Relaxed structures from a DFT study of the Al vacancy at the threading mixed (a+c) dislocation in AlN (P63mc)

They can include metastable forms and reference structures, such as a clean host or a free molecule. Learned potentials proposed many of the starting structures, and made any amorphous part.

The defect in the dipole's cell (Al335N336, charge -2, net moment 1 μB), relaxed in r2SCAN:
671
Lattice="18.421 -18.8895 1.8583 18.7425 18.8895 -2.6399 0 0 9.9566" pbc="T T T"
N 21.317 8.981 -1.516
N 16.706 11.737 -1.476
N 22.89 11.657 -1.542
Al 27.506 7.238 -1.378
N 19.828 11.696 -1.427
N 15.294 14.496 -1.386
Al 25.943 9.854 -1.256
N 18.456 14.417 -1.261
N 21.546 14.376 -1.287
Al 24.451 7.206 -1.055
Al 13.5 9.943 -1.144
Al 26.102 4.58 -0.992
Al 15.117 7.203 -0.991
Al 22.88 9.871 -0.99
Al 24.458 12.521 -1.017
N 20.376 17.097 -0.993
N 17.295 17.15 -0.994
Al 18.269 7.213 -0.874
Al 21.381 7.2 -0.894
Al 16.657 9.921 -0.939
Al 19.79 9.895 -0.887
Al 15.135 12.658 -0.943
Al 16.848 4.515 -0.786
Al 19.977 4.517 -0.751
Al 23.06 4.518 -0.814
Al 18.294 12.601 -0.802
Al 21.401 12.57 -0.824
Al 34.461 1.002 -0.681
Al 31.415 1.235 -0.678
Al 27.914 2.057 -0.739
Al 18.699 1.819 -0.563
Al 21.793 1.818 -0.58
Al 24.879 1.85 -0.647
Al 16.936 15.336 -0.623
Al 20.051 15.285 -0.59
Al 29.572 -0.463 -0.549
Al 23.608 -0.879 -0.359
Al 26.672 -0.797 -0.376
N 31.664 4.665 -0.353
Al 33.232 3.77 -0.285
Al 18.882 18.014 -0.301
Al 25.466 -3.563 -0.082
Al 9.436 0.452 -0.068
N 30.388 -4.305 -0.027
Al 6.539 0.777 0.049
Al 3.475 0.869 0.045
N 7.085 4.412 -0.02
Al 28.657 -3.466 0.112
Al 27.19 -6.247 0.21
Al 13.181 -3.68 0.236
N 8.832 7.096 0.308
Al 5.411 3.537 0.376
N 28.943 4.643 0.387
N 10.371 4.267 0.485
N 27.437 7.258 0.504
N 10.407 9.912 0.47
Al 30.357 -6.125 0.555
N 8.711 -4.668 0.632
Al 8.61 3.431 0.599
N 25.899 9.885 0.629
Al 11.769 -6.375 0.705
Al 7.186 6.206 0.698
N 11.967 7.111 0.662
N 7.168 -7.274 0.797
Al 30.513 3.872 0.786
N 24.422 7.21 0.833
N 13.522 9.939 0.773
N 32.637 -1.599 0.876
N 26.069 4.557 0.895
Al 29.01 6.386 0.921
N 15.131 7.188 0.922
N 22.854 9.887 0.902
N 24.41 12.561 0.871
Al 10.262 -9.029 0.974
Al 10.268 -3.888 0.997
N 13.685 4.409 0.974
Al 10.36 6.123 1.048
N 18.277 7.205 1.03
N 21.375 7.198 1.002
N 16.667 9.919 0.968
N 19.783 9.901 1.013
N 15.156 12.664 0.967
Al 32.222 -3.41 1.079
N 27.948 1.968 1.149
N 16.865 4.493 1.123
N 19.987 4.503 1.15
N 23.058 4.506 1.079
Al 27.477 9.006 1.058
N 18.286 12.614 1.101
N 21.372 12.594 1.073
Al 8.743 -6.42 1.204
N 5.812 -4.575 1.166
N 34.485 1.035 1.222
N 31.424 1.366 1.205
Al 11.938 8.973 1.205
N 29.553 -0.536 1.322
N 12.506 1.611 1.338
N 15.615 1.762 1.325
N 18.715 1.8 1.34
N 21.806 1.8 1.321
N 24.886 1.823 1.254
N 20.01 15.315 1.312
N 16.905 15.351 1.282
Al 13.56 6.258 1.427
Al 25.997 6.343 1.35
Al 24.416 8.982 1.389
Al 13.517 11.786 1.364
N 7.789 -1.969 1.499
N 20.536 -0.909 1.55
N 23.617 -0.902 1.541
N 26.665 -0.828 1.51
Al 27.661 3.763 1.485
Al 15.078 9.022 1.466
Al 22.909 11.651 1.546
N 4.715 -1.837 1.598
N 11.326 -1.324 1.639
N 14.361 -0.992 1.642
N 17.45 -0.917 1.58
Al 34.247 -0.793 1.571
Al 12.168 3.438 1.551
Al 16.723 6.314 1.608
Al 22.944 6.303 1.57
Al 18.225 9.012 1.59
Al 21.338 8.987 1.566
Al 16.689 11.727 1.593
N 18.852 18.049 1.597
N 22.306 -14.389 1.693
N 19.174 -14.34 1.688
Al 7.373 -3.751 1.727
Al 31.319 -0.51 1.725
Al 15.333 3.583 1.729
Al 24.64 3.631 1.678
N 33.353 3.817 1.671
Al 19.852 6.31 1.651
Al 19.825 11.686 1.651
Al 15.25 14.46 1.682
N 16.087 -14.271 1.802
N 19.252 -3.615 1.763
N 22.354 -3.62 1.751
N 25.491 -3.59 1.826
N 9.411 0.483 1.795
Al 18.467 3.613 1.792
Al 21.571 3.609 1.777
Al 18.429 14.391 1.812
Al 21.531 14.355 1.796
Al 18.812 -17.973 1.912
N 20.916 -11.688 1.851
N 24.071 -11.739 1.926
N 17.805 -11.647 1.923
N 19.421 -8.993 1.941
N 22.545 -9.021 1.932
N 20.941 -6.318 1.879
N 24.069 -6.321 1.928
N 16.18 -3.63 1.867
N 6.55 0.816 1.939
N 3.5 0.896 1.944
Al 26.502 1.003 1.911
Al 29.582 1.361 1.93
N 17.842 -6.308 1.956
Al 4.379 -3.646 1.975
N 28.685 -3.486 2.004
Al 14.135 0.836 2.019
Al 17.211 0.898 2.004
Al 20.303 0.906 1.994
Al 23.4 0.919 1.965
Al 33.012 2.04 1.97
N 16.329 -8.982 2.104
N 25.693 -9.03 2.066
N 27.222 -6.261 2.12
N 13.156 -3.751 2.102
Al 17.274 17.12 2.082
Al 20.349 17.072 2.083
Al 17.596 -15.251 2.234
Al 20.697 -15.295 2.183
N 14.702 -11.626 2.177
N 14.778 -6.334 2.175
Al 19.032 -1.802 2.221
Al 22.121 -1.8 2.204
Al 25.217 -1.756 2.223
Al 28.295 -1.625 2.171
Al 11.171 0.523 2.184
Al 15.958 -1.822 2.29
Al 9.49 -1.5 2.337
Al 6.333 -1.02 2.275
Al 3.225 -0.925 2.32
N 5.44 3.571 2.283
Al 19.341 -12.584 2.411
Al 22.455 -12.618 2.408
N 13.255 -8.957 2.421
Al 20.826 -4.507 2.386
Al 23.954 -4.494 2.42
Al 12.905 -1.963 2.399
Al 20.973 -9.905 2.497
Al 19.404 -7.203 2.517
Al 22.51 -7.211 2.499
N 30.407 -6.141 2.479
Al 17.748 -4.507 2.455
N 8.623 3.433 2.488
Al 16.264 -12.544 2.563
Al 17.883 -9.888 2.587
Al 24.1 -9.931 2.556
Al 25.654 -7.192 2.616
N 11.713 -6.33 2.583
Al 27.144 -4.398 2.582
Al 8.183 1.589 2.648
Al 5.095 1.741 2.644
Al 2.006 1.803 2.631
N 30.45 3.663 2.554
N 7.218 6.223 2.608
N 11.699 -11.579 2.664
Al 16.34 -7.209 2.676
Al 14.723 -4.549 2.651
Al 14.813 -9.875 2.827
Al 27.245 -9.946 2.758
N 10.143 -3.65 2.766
Al 31.956 4.643 2.814
N 28.968 6.311 2.804
N 10.196 -8.981 2.853
Al 28.803 -7.116 2.876
N 27.433 8.973 2.942
Al 13.228 -12.551 2.992
Al 13.295 -7.206 2.998
N 32.164 -3.447 2.954
Al 7.087 4.373 3.042
N 10.418 6.122 2.971
N 8.685 -6.355 3.082
Al 11.704 -4.548 3.101
Al 30.424 -4.289 3.075
N 11.974 8.956 3.122
Al 11.782 -9.851 3.246
N 25.944 6.31 3.234
N 13.588 6.241 3.338
N 24.376 8.965 3.277
N 13.546 11.783 3.28
Al 10.261 -7.246 3.449
N 12.148 3.45 3.442
N 27.59 3.675 3.351
Al 8.803 7.087 3.368
N 15.097 9.015 3.377
N 22.891 11.656 3.436
N 34.235 -0.766 3.459
N 16.718 6.299 3.514
N 22.902 6.28 3.465
N 18.224 9.008 3.493
N 21.318 8.981 3.462
Al 10.381 9.913 3.531
N 16.705 11.737 3.502
N 7.277 -3.663 3.594
N 31.318 -0.514 3.581
N 15.31 3.562 3.636
N 24.581 3.592 3.569
Al 10.423 4.298 3.573
Al 29.228 4.548 3.63
N 19.826 6.293 3.551
Al 27.521 7.21 3.603
N 19.829 11.694 3.551
N 15.288 14.496 3.597
Al 8.83 -4.624 3.748
N 18.432 3.589 3.696
N 21.523 3.58 3.676
Al 11.95 7.126 3.722
Al 25.948 9.846 3.72
N 18.457 14.413 3.717
N 21.546 14.375 3.692
N 18.839 -17.946 3.814
N 26.442 0.952 3.814
N 29.51 1.252 3.801
Al 13.5 9.944 3.834
Al 7.219 -7.259 3.895
N 4.318 -3.602 3.868
N 14.108 0.803 3.915
N 17.175 0.868 3.903
N 20.256 0.875 3.895
N 23.345 0.881 3.867
N 33.007 2.053 3.856
Al 24.456 7.203 3.926
N 28.217 -1.702 4.029
Al 32.639 -1.625 3.971
Al 13.663 4.453 4.035
Al 26.115 4.572 3.987
Al 15.117 7.204 3.987
Al 16.657 9.921 4.039
Al 22.882 9.869 3.989
Al 24.459 12.518 3.961
Al 15.134 12.66 4.036
N 17.309 17.14 3.984
N 20.381 17.095 3.986
N 20.733 -15.268 4.086
N 17.651 -15.219 4.127
N 18.991 -1.832 4.12
N 22.079 -1.832 4.105
N 25.172 -1.801 4.124
N 11.154 0.557 4.059
Al 18.27 7.213 4.104
Al 21.383 7.199 4.085
Al 19.791 9.894 4.092
N 15.917 -1.856 4.186
N 9.43 -1.383 4.241
N 6.28 -0.966 4.178
N 3.18 -0.882 4.221
Al 16.848 4.515 4.193
Al 19.979 4.517 4.227
Al 23.068 4.516 4.165
Al 18.294 12.599 4.177
Al 21.401 12.569 4.154
N 19.361 -12.556 4.308
N 22.477 -12.594 4.311
Al 5.826 -4.598 4.262
N 17.709 -4.526 4.348
N 20.798 -4.526 4.287
N 23.936 -4.519 4.326
N 12.886 -2.015 4.278
Al 34.464 0.984 4.285
Al 31.352 1.294 4.314
Al 24.877 1.849 4.343
Al 27.928 2.015 4.273
N 16.288 -12.491 4.448
N 20.975 -9.892 4.397
N 19.385 -7.203 4.414
N 22.504 -7.218 4.403
Al 29.603 -0.568 4.432
Al 12.506 1.676 4.408
Al 15.601 1.794 4.399
Al 18.699 1.82 4.416
Al 21.793 1.819 4.4
Al 16.932 15.332 4.353
Al 20.05 15.284 4.388
Al 17.34 -17.029 4.525
N 17.877 -9.863 4.479
N 24.114 -9.926 4.463
N 25.664 -7.207 4.527
N 14.663 -4.576 4.535
N 27.149 -4.434 4.498
N 8.136 1.652 4.539
N 1.975 1.842 4.531
N 5.061 1.787 4.544
N 16.306 -7.201 4.564
Al 7.736 -2.043 4.597
Al 20.523 -0.889 4.627
Al 23.609 -0.877 4.621
Al 26.688 -0.803 4.605
N 27.273 -9.96 4.675
N 14.796 -9.833 4.709
Al 4.684 -1.869 4.674
Al 11.293 -1.209 4.735
Al 14.348 -0.95 4.718
Al 17.437 -0.892 4.657
N 31.963 4.806 4.673
Al 18.885 18.011 4.677
Al 19.218 -14.371 4.765
Al 22.325 -14.418 4.765
N 28.836 -7.144 4.794
Al 19.245 -3.594 4.84
Al 22.344 -3.598 4.823
Al 33.42 3.704 4.751
Al 16.176 -14.302 4.879
N 13.235 -12.467 4.882
Al 20.931 -11.7 4.928
N 13.24 -7.219 4.882
Al 25.485 -3.561 4.891
Al 9.436 0.451 4.91
Al 17.851 -11.659 5.011
Al 24.065 -11.75 4.993
Al 19.436 -8.99 5.022
Al 22.541 -9.017 5.006
Al 17.853 -6.292 5.037
Al 20.938 -6.304 4.956
Al 24.057 -6.304 5.001
N 11.62 -4.623 4.969
N 30.407 -4.288 4.976
Al 16.183 -3.604 4.951
Al 6.54 0.776 5.027
Al 3.478 0.867 5.023
N 7.089 4.411 4.958
N 11.732 -9.849 5.122
Al 25.675 -9.025 5.131
Al 16.364 -8.971 5.184
Al 27.203 -6.232 5.181
Al 13.182 -3.678 5.213
Al 28.708 -3.382 5.155
Al 14.813 -11.608 5.26
N 10.201 -7.269 5.328
Al 14.803 -6.316 5.268
N 8.834 7.093 5.286
Al 5.417 3.536 5.355
N 10.407 9.905 5.448
Al 13.308 -8.98 5.517
Al 30.36 -6.124 5.535
N 10.373 4.266 5.464
N 28.999 4.668 5.452
N 27.451 7.263 5.48
N 8.71 -4.666 5.61
Al 8.612 3.43 5.578
N 11.968 7.109 5.641
N 25.898 9.888 5.604
Al 11.758 -11.608 5.722
Al 11.766 -6.37 5.68
Al 7.188 6.204 5.677
N 7.17 -7.279 5.776
N 24.429 7.21 5.812
N 13.524 9.935 5.751
N 24.409 12.563 5.849
N 32.667 -1.597 5.864
N 26.072 4.557 5.862
Al 29.049 6.41 5.906
N 15.133 7.187 5.9
N 16.668 9.919 5.947
N 22.856 9.887 5.881
N 15.155 12.661 5.946
Al 10.257 -9.017 5.959
Al 10.267 -3.885 5.974
N 13.685 4.409 5.952
Al 10.361 6.121 6.027
N 18.278 7.205 6.008
N 21.378 7.197 5.981
Al 27.476 9.011 6.032
N 19.784 9.901 5.992
N 5.813 -4.577 6.144
Al 32.201 -3.394 6.051
N 27.994 1.953 6.143
N 16.866 4.493 6.101
N 19.991 4.503 6.128
N 23.067 4.502 6.058
N 18.285 12.615 6.08
N 21.371 12.594 6.051
Al 8.741 -6.417 6.183
N 29.655 -1.034 6.189
N 34.51 0.999 6.186
N 31.416 1.271 6.216
N 24.908 1.814 6.242
Al 11.939 8.97 6.183
N 12.506 1.611 6.316
N 15.616 1.763 6.304
N 18.717 1.8 6.319
N 21.812 1.798 6.301
Al 26.011 6.341 6.322
Al 13.516 11.782 6.342
N 20.008 15.316 6.29
N 16.901 15.352 6.26
N 17.316 -16.993 6.424
Al 27.688 3.766 6.421
Al 13.561 6.257 6.405
Al 15.079 9.021 6.444
Al 24.418 8.982 6.367
N 7.789 -1.969 6.477
N 20.539 -0.908 6.528
N 23.625 -0.904 6.52
N 26.708 -0.859 6.508
Al 34.253 -0.813 6.549
Al 12.168 3.438 6.529
Al 22.95 6.3 6.546
Al 21.34 8.987 6.544
Al 22.908 11.651 6.524
N 4.717 -1.838 6.576
N 11.326 -1.322 6.617
N 14.362 -0.99 6.62
N 17.451 -0.916 6.558
N 33.399 3.689 6.599
Al 16.724 6.314 6.587
Al 19.854 6.309 6.629
Al 18.226 9.011 6.568
Al 16.689 11.726 6.571
Al 19.825 11.686 6.63
N 18.845 18.05 6.576
N 22.316 -14.39 6.671
N 19.205 -14.337 6.663
Al 7.373 -3.75 6.705
N 19.254 -3.61 6.74
N 22.354 -3.62 6.728
Al 31.26 -0.544 6.721
Al 15.333 3.583 6.707
Al 24.657 3.627 6.658
Al 31.715 4.536 6.653
Al 15.245 14.459 6.651
N 16.174 -14.254 6.763
N 20.926 -11.686 6.829
N 16.183 -3.626 6.845
N 25.487 -3.604 6.801
N 9.412 0.484 6.773
Al 18.469 3.613 6.77
Al 21.576 3.609 6.754
Al 18.426 14.394 6.789
Al 21.529 14.356 6.774
Al 18.816 -17.977 6.89
N 24.074 -11.741 6.904
N 17.834 -11.637 6.903
N 19.43 -8.987 6.92
N 22.547 -9.021 6.91
N 17.851 -6.296 6.932
N 20.943 -6.316 6.857
N 24.067 -6.326 6.908
N 6.551 0.816 6.917
N 3.502 0.896 6.922
Al 23.413 0.917 6.943
Al 26.558 0.989 6.884
Al 29.761 1.939 6.94
Al 33.023 1.943 6.939
N 25.691 -9.04 7.042
Al 4.379 -3.647 6.954
Al 14.135 0.837 6.997
Al 17.213 0.9 6.982
Al 20.307 0.907 6.972
N 14.812 -11.521 7.132
N 16.353 -8.949 7.075
N 27.21 -6.295 7.092
N 13.157 -3.748 7.08
N 28.665 -3.58 7.065
Al 17.263 17.125 7.059
Al 20.344 17.074 7.061
Al 17.646 -15.253 7.216
Al 20.714 -15.297 7.164
N 14.783 -6.325 7.153
Al 19.035 -1.8 7.199
Al 22.125 -1.799 7.181
Al 25.227 -1.764 7.192
Al 28.327 -1.705 7.209
Al 11.171 0.524 7.162
Al 15.959 -1.82 7.268
Al 9.49 -1.5 7.316
Al 6.333 -1.02 7.253
Al 3.226 -0.925 7.299
N 5.44 3.572 7.263
N 30.231 3.711 7.285
Al 19.358 -12.583 7.392
Al 22.461 -12.62 7.387
N 13.268 -8.944 7.404
Al 17.75 -4.5 7.433
Al 20.826 -4.506 7.364
Al 23.947 -4.497 7.396
Al 12.906 -1.961 7.377
Al 16.298 -12.534 7.544
Al 20.977 -9.905 7.476
Al 24.099 -9.935 7.534
Al 19.407 -7.199 7.495
Al 22.509 -7.213 7.477
N 30.408 -6.16 7.455
N 8.623 3.433 7.467
N 11.69 -11.522 7.584
Al 17.893 -9.879 7.563
Al 25.645 -7.208 7.592
N 11.713 -6.323 7.559
Al 14.724 -4.543 7.629
Al 27.108 -4.453 7.56
Al 8.183 1.59 7.626
Al 5.095 1.741 7.622
Al 2.007 1.802 7.61
N 7.217 6.223 7.587
Al 27.244 -9.95 7.736
Al 16.35 -7.19 7.656
N 10.142 -3.646 7.743
Al 13.303 -12.341 7.848
Al 14.851 -9.817 7.825
N 10.197 -8.965 7.839
N 28.965 6.383 7.788
Al 28.8 -7.126 7.852
N 32.156 -3.448 7.933
N 10.417 6.122 7.95
N 27.422 8.988 7.916
Al 13.296 -7.193 7.975
Al 30.402 -4.304 8.032
Al 7.086 4.373 8.021
N 8.683 -6.348 8.061
Al 11.704 -4.542 8.078
N 11.973 8.955 8.1
Al 11.782 -9.827 8.235
N 25.941 6.317 8.211
N 27.546 3.689 8.287
N 13.588 6.241 8.316
Al 8.802 7.086 8.346
N 24.373 8.969 8.257
N 13.544 11.782 8.261
Al 10.26 -7.233 8.431
N 34.214 -0.765 8.446
N 12.147 3.45 8.421
N 22.899 6.281 8.442
N 15.097 9.015 8.356
Al 29.154 4.642 8.479
N 16.718 6.299 8.493
N 19.825 6.293 8.529
N 18.223 9.009 8.472
Al 10.379 9.912 8.509
N 7.276 -3.66 8.573
N 31.273 -0.539 8.599
N 15.31 3.562 8.614
N 24.573 3.594 8.551
Al 10.422 4.298 8.552
Al 8.829 -4.619 8.728
N 18.431 3.588 8.674
N 21.519 3.579 8.654
Al 11.95 7.126 8.701
N 18.847 -17.95 8.791
N 4.316 -3.601 8.846
N 23.347 0.878 8.844
N 26.456 0.951 8.787
N 29.57 1.382 8.765
N 33.006 2.04 8.82
Al 7.218 -7.257 8.872
Al 32.616 -1.653 8.925
N 14.108 0.803 8.893
N 17.174 0.867 8.882
N 20.256 0.873 8.873
N 11.154 0.556 9.038
Al 13.663 4.453 9.013
N 20.731 -15.268 9.068
N 17.644 -15.226 9.114
N 18.989 -1.834 9.099
N 22.078 -1.834 9.083
N 25.173 -1.806 9.094
N 28.259 -1.697 9.091
Al 5.825 -4.597 9.241
N 15.916 -1.858 9.164
N 9.428 -1.381 9.219
N 6.278 -0.965 9.156
N 3.177 -0.881 9.2
N 19.355 -12.56 9.29
N 22.474 -12.595 9.291
N 17.705 -4.531 9.328
N 20.794 -4.528 9.265
N 23.926 -4.522 9.304
N 12.885 -2.017 9.257
N 16.27 -12.524 9.432
N 20.972 -9.895 9.376
N 24.111 -9.928 9.442
N 19.381 -7.208 9.393
N 22.5 -7.22 9.382
Al 12.506 1.676 9.386
Al 15.601 1.793 9.378
Al 17.343 -17.04 9.5
N 17.869 -9.874 9.456
N 16.301 -7.215 9.547
N 25.656 -7.216 9.507
N 14.661 -4.58 9.515
N 27.104 -4.462 9.473
N 8.135 1.653 9.518
N 1.971 1.843 9.51
N 5.059 1.788 9.522
Al 7.734 -2.041 9.576
Al 17.436 -0.894 9.635
Al 20.522 -0.89 9.605
Al 19.208 -14.375 9.748
Al 22.323 -14.419 9.745
N 13.203 -12.518 9.725
N 27.271 -9.962 9.654
N 14.791 -9.872 9.712
Al 4.682 -1.868 9.653
Al 11.292 -1.209 9.713
Al 14.347 -0.951 9.696
N 28.828 -7.146 9.773
Al 19.241 -3.597 9.82
Al 22.338 -3.6 9.803
Al 16.139 -14.329 9.877
Al 20.925 -11.703 9.907
N 13.239 -7.228 9.859
Al 20.934 -6.307 9.934
N 11.62 -4.627 9.947
Al 16.18 -3.607 9.931
Al 24.063 -11.751 9.973
Al 17.832 -11.672 9.987
Al 19.429 -8.996 10
Al 22.538 -9.019 9.984
Al 17.848 -6.299 10.018
Al 24.052 -6.306 9.979
N 11.742 -9.885 10.116
Al 25.672 -9.029 10.111
Al 14.758 -11.686 10.241
Al 16.356 -8.992 10.173
Al 14.8 -6.322 10.248
N 10.205 -7.274 10.309
Al 13.307 -8.99 10.497
Al 11.816 -11.663 10.735
N 17.311 -16.995 11.399
